Relaxed crystal structures

Ba2ThF8 (I4/mmm), relaxed in r2SCAN:
{"group": "I4/mmm", "cell": {"a": 6.308, "c": 11.358}, "sites": [["Ba", "4d", 0, 0.5, 0.25], ["Th", "2a", 0, 0, 0], ["F", "16m", 0.211, 0.211, 0.1224]]}

BaThI6 (Pmma), relaxed in r2SCAN:
{"group": "Pmma", "cell": {"a": 10.349, "b": 4.562, "c": 14.439}, "sites": [["Th", "2e", 0.25, 0, 0.255], ["Ba", "2f", 0.25, 0.5, 0.7625], ["I", "2e", 0.25, 0, 0.9341], ["I", "2f", 0.25, 0.5, 0.4089], ["I", "4i", 0.9586, 0, 0.3524], ["I", "4j", 0.9224, 0.5, 0.8507]]}

BaThI6 (R-3), relaxed in r2SCAN:
{"group": "R-3", "cell": {"a": 7.947, "c": 22.139}, "sites": [["Th", "3a", 0, 0, 0], ["Ba", "3b", 0, 0, 0.5], ["I", "18f", 0.3319, 0.3032, 0.0793]]}

BaThI6 (C2), relaxed in r2SCAN:
{"group": "C2", "cell": {"a": 7.816, "b": 14.2, "c": 8.293, "beta": 109.77}, "sites": [["Th", "2a", 0, 0, 0], ["Ba", "2b", 0, 0.1791, 0.5], ["I", "4c", 0.757, 0.847, 0.7755], ["I", "4c", 0.753, 0.1532, 0.7723], ["I", "4c", 0.7623, 0.0022, 0.2301]]}

BaThI6 (R3), relaxed in r2SCAN:
{"group": "R3", "cell": {"a": 8.178, "c": 22.203}, "sites": [["Th", "3a", 0, 0, 0], ["Ba", "3a", 0, 0, 0.1966], ["I", "9b", 0.3355, 0.2747, 0.92], ["I", "9b", 0.2807, 0.9634, 0.083]]}

BaThAt6 (R-3), relaxed in r2SCAN:
{"group": "R-3", "cell": {"a": 8.134, "c": 22.529}, "sites": [["Th", "3a", 0, 0, 0], ["Ba", "3b", 0, 0, 0.5], ["At", "18f", 0.3373, 0.3031, 0.0797]]}

BaThAt6 (R3), relaxed in r2SCAN:
{"group": "R3", "cell": {"a": 8.364, "c": 22.417}, "sites": [["Th", "3a", 0, 0, 0], ["Ba", "3a", 0, 0, 0.1972], ["At", "9b", 0.3397, 0.2728, 0.9182], ["At", "9b", 0.2857, 0.9628, 0.0833]]}

BaThAt6 (P1), no spin, relaxed in r2SCAN:
{"group": "P1", "cell": {"a": 8.519, "b": 8.98, "c": 13.683, "alpha": 104.64, "beta": 90.48, "gamma": 117.35}, "sites": [["Ba", "1a", 0, 0, 0], ["Ba", "1a", 0.4506, 0.0037, 0.5918], ["Th", "1a", 0.2814, 0.5806, 0.1421], ["Th", "1a", 0.8073, 0.5716, 0.6324], ["At", "1a", -0.0018, 0.7694, 0.4727], ["At", "1a", 0.0546, 0.3654, 0.9217], ["At", "1a", 0.0644, 0.796, 0.1761], ["At", "1a", 0.1814, 0.8196, 0.789], ["At", "1a", 0.4615, 0.334, 0.0988], ["At", "1a", 0.4566, 0.3267, 0.4742], ["At", "1a", 0.5372, 0.8016, 0.354], ["At", "1a", 0.5466, 0.8531, 0.0341], ["At", "1a", 0.6074, 0.3986, 0.8017], ["At", "1a", 0.6988, 0.8679, 0.7325], ["At", "1a", 0.9272, 0.2835, 0.5718], ["At", "1a", 0.9942, 0.3024, 0.2355]]}

BaThBr6 (Pmma), relaxed in r2SCAN:
{"group": "Pmma", "cell": {"a": 9.515, "b": 4.55, "c": 11.954}, "sites": [["Th", "2e", 0.25, 0, 0.2288], ["Ba", "2f", 0.25, 0.5, 0.7604], ["Br", "2e", 0.25, 0, 0.9611], ["Br", "2f", 0.25, 0.5, 0.399], ["Br", "4i", 0.9635, 0, 0.3445], ["Br", "4j", 0.9275, 0.5, 0.8638]]}

BaThAt6 (P21), relaxed in r2SCAN:
{"group": "P2_1", "cell": {"a": 7.976, "b": 11.647, "c": 9.388, "beta": 108.01}, "sites": [["Ba", "2a", 0.0153, 0, 0.3807], ["Th", "2a", 0.4887, 0.2534, 0.2411], ["At", "2a", 0.203, 0.3106, 0.9355], ["At", "2a", 0.2218, 0.3029, 0.4283], ["At", "2a", 0.2216, 0.6938, 0.4406], ["At", "2a", 0.2379, 0.6819, 0.9215], ["At", "2a", 0.3605, 0.9936, 0.2123], ["At", "2a", 0.3691, 0.0075, 0.7245]]}

BaThAt6 (P-31c), relaxed in r2SCAN:
{"group": "P-31c", "cell": {"a": 8.509, "c": 14.699}, "sites": [["Ba", "2a", 0, 0, 0.25], ["Th", "2c", "1/3", "2/3", 0.25], ["At", "12i", 0.3357, 0.3661, 0.378]]}
